Relaxed structures: Fm-3m Pb(111) on C2/m Zn2V2O7(021)

8 cells of Pb(111) on 2 of Zn2V2O7(021), with [10-1] along [1-12]; the film is strained by +1.9% and −4.9% in the plane and +1.9% along its normal. The learned potential PET-MAD placed the film on the substrate, for up to three pairs of terminations. DFT then relaxed up to 6 Å on each side of the interface, with the rest of the substrate held and the rest of the film rigid, and the same atoms of each slab alone.

The interface (O84Pb40V24Zn24), relaxed in r2SCAN+rVV10:
172
Lattice="-2.0215 6.4144 0 -10.8748 -6.4144 0 0 0 46.08" pbc="T T F"
O -7.847 -0.701 6.592
O -1.398 -0.701 6.592
O -9.979 -1.683 7.987
O -3.531 -1.683 7.987
O -11.217 0.934 8.037
O -4.769 0.934 8.037
V -8.02 -1.182 8.076
V -3.593 5.232 8.076
Zn -9.724 -3.663 8.402
O -7.916 -3.031 8.354
Zn -5.297 2.752 8.402
O -3.49 3.383 8.354
O -6.226 -1.256 8.636
O -1.8 5.158 8.636
V -11.143 -0.585 8.739
V -4.695 -0.585 8.739
Zn -8.701 2.13 8.952
Zn -2.253 2.13 8.952
O -8.465 0.213 9.103
O -2.017 0.213 9.103
O -11.273 -3.773 9.557
O -6.846 2.641 9.557
O -10.829 -0.479 10.438
O -4.381 -0.479 10.438
O -8.925 2.116 11.012
O -2.477 2.116 11.012
Zn -8.936 0.007 11.118
Zn -2.488 0.007 11.118
V -11.148 -3.887 11.303
V -6.721 2.527 11.303
O -9.432 -3.473 11.48
O -7.629 -1.486 11.497
O -5.005 2.941 11.48
O -3.202 4.928 11.497
V -7.795 -3.114 11.95
O -6.753 0.972 11.874
O -0.305 0.972 11.874
V -3.368 3.301 11.95
Zn -12.024 -0.639 12.016
Zn -5.576 -0.639 12.016
O -11.831 -2.668 12.342
O -5.383 -2.668 12.342
O -10.056 0.041 12.805
O -3.608 0.041 12.805
O -7.651 -3.357 13.618
O -3.224 3.057 13.618
O -12.228 -0.657 14.091
O -5.78 -0.657 14.091
Zn -5.629 -2.702 14.401
Zn -1.203 3.712 14.401
V -9.931 -0.212 14.481
V -3.482 -0.212 14.481
O -10.875 -4.267 14.654
O -6.449 2.147 14.654
O -8.252 0.153 14.802
O -1.804 0.153 14.802
O -10.056 -1.842 14.949
O -3.607 -1.842 14.949
V -11 -5.897 15.122
V -6.574 0.518 15.122
Zn -8.853 -3.407 15.203
Zn -4.427 3.008 15.203
O -10.724 0.963 15.513
O -4.276 0.963 15.513
O -6.832 -2.751 15.985
O -2.405 3.663 15.985
O -10.875 -6.15 16.799
O -6.449 0.264 16.799
O -9.004 -3.45 17.271
O -4.578 2.965 17.271
Zn -10.875 0.92 17.581
Zn -4.427 0.92 17.581
V -6.707 -3.005 17.662
V -2.28 3.409 17.662
O -9.673 -0.645 17.835
O -3.224 -0.645 17.835
O -11.476 -2.64 17.982
O -5.028 -2.64 17.982
O -8.853 1.78 18.13
O -2.405 1.78 18.13
V -9.798 -2.275 18.303
V -5.371 4.14 18.303
Zn -7.651 0.215 18.383
Zn -1.203 0.215 18.383
O -7.5 -1.83 18.694
O -3.073 4.585 18.694
O -10.056 -5.544 19.166
O -5.629 0.87 19.166
O -9.672 -2.528 19.979
O -5.246 3.886 19.979
O -8.032 0.155 20.442
O -1.379 0.178 20.463
Zn -3.292 4.558 20.74
V -10.01 -5.818 20.833
Zn -7.732 -1.868 20.752
V -5.447 0.581 20.829
O -6.551 -3.486 20.96
O -2.205 2.916 20.982
O -5.762 -1.044 21.242
O -12.132 -1.054 21.257
Zn -4.556 -2.622 21.442
O -3.816 0.821 21.364
O -10.408 0.998 21.411
V -8.681 1.339 21.511
Zn -10.866 -2.538 21.551
V -2.11 1.363 21.556
O -10.88 -4.593 21.8
O -6.355 1.753 21.75
O -8.963 -1.981 22.353
O -4.407 4.483 22.383
O -8.444 1.214 23.281
O -1.999 1.229 23.346
O -4.782 -2.702 23.488
O -11.291 -2.675 23.594
Zn -10.981 -4.631 23.84
Zn -6.538 1.738 23.766
V -8.824 -2.129 24.043
V -4.395 4.255 24.045
O -11.955 0.229 24.282
O -5.516 0.207 24.331
Zn -3.626 0.921 24.337
Zn -10.069 0.974 24.313
O -7.187 -1.799 24.357
O -4.609 2.609 24.524
O -9.041 -3.768 24.609
V -5.42 -1.538 24.623
O -2.799 4.629 24.592
V -11.923 -1.485 24.685
O -3.37 -0.991 24.894
O -9.741 -0.915 24.883
O -5.373 -2.095 26.206
O -11.691 -1.923 26.287
Pb -9.493 -3.824 27.71
Pb -4.671 1.087 27.846
Pb -8.15 1.897 27.848
Pb -1.176 0.36 27.871
Pb -5.536 4.333 27.88
Pb -7.154 -1.301 27.956
Pb -10.441 -0.532 27.951
Pb -2.274 3.413 27.953
Pb -7.756 -3.293 30.636
Pb -11.196 -2.49 30.622
Pb -10.17 -5.695 30.67
Pb -5.223 -0.904 30.668
Pb -2.785 1.429 30.657
Pb -6.264 2.332 30.668
Pb -8.646 -0.059 30.796
Pb -3.713 4.696 30.814
Pb -5.795 -2.788 33.594
Pb -9.271 -1.986 33.594
Pb -3.329 -0.382 33.594
Pb -6.805 0.419 33.594
Pb -10.282 1.221 33.594
Pb -0.863 2.023 33.594
Pb -4.339 2.825 33.594
Pb -1.873 5.23 33.594
Pb -9.815 -3.924 36.566
Pb -7.349 -1.519 36.566
Pb -10.825 -0.717 36.566
Pb -1.406 0.085 36.566
Pb -4.883 0.887 36.566
Pb -8.359 1.689 36.566
Pb -2.417 3.292 36.566
Pb -5.893 4.094 36.566
Pb -10.348 -5.841 39.378
Pb -7.882 -3.435 39.378
Pb -11.359 -2.633 39.378
Pb -5.416 -1.03 39.378
Pb -8.893 -0.228 39.378
Pb -2.95 1.376 39.378
Pb -6.427 2.177 39.378
Pb -3.961 4.583 39.378

The strained slab of Fm-3m Pb(111) alone (Pb40), relaxed in r2SCAN+rVV10:
40
Lattice="-2.0215 6.4144 0 -10.8748 -6.4144 0 0 0 25.6" pbc="T T F"
Pb -9.579 -3.779 7.066
Pb -7.114 -1.374 7.068
Pb -10.591 -0.573 7.067
Pb -1.171 0.229 7.067
Pb -4.649 1.032 7.069
Pb -8.125 1.832 7.068
Pb -2.181 3.436 7.067
Pb -5.66 4.239 7.069
Pb -10.156 -5.733 9.832
Pb -7.692 -3.327 9.832
Pb -11.167 -2.526 9.832
Pb -5.226 -0.922 9.834
Pb -8.702 -0.119 9.833
Pb -2.758 1.483 9.832
Pb -6.236 2.286 9.833
Pb -3.77 4.69 9.833
Pb -5.818 -2.909 12.79
Pb -9.295 -2.107 12.79
Pb -3.352 -0.503 12.79
Pb -6.829 0.299 12.79
Pb -10.306 1.1 12.79
Pb -0.886 1.902 12.79
Pb -4.363 2.704 12.79
Pb -1.897 5.109 12.79
Pb -9.838 -4.045 15.762
Pb -7.372 -1.639 15.762
Pb -10.849 -0.838 15.762
Pb -1.429 -0.036 15.762
Pb -4.906 0.766 15.762
Pb -8.383 1.568 15.762
Pb -2.44 3.171 15.762
Pb -5.917 3.973 15.762
Pb -10.371 -5.961 18.573
Pb -7.905 -3.556 18.573
Pb -11.382 -2.754 18.573
Pb -5.439 -1.151 18.573
Pb -8.916 -0.349 18.573
Pb -2.973 1.255 18.573
Pb -6.45 2.057 18.573
Pb -3.984 4.462 18.573
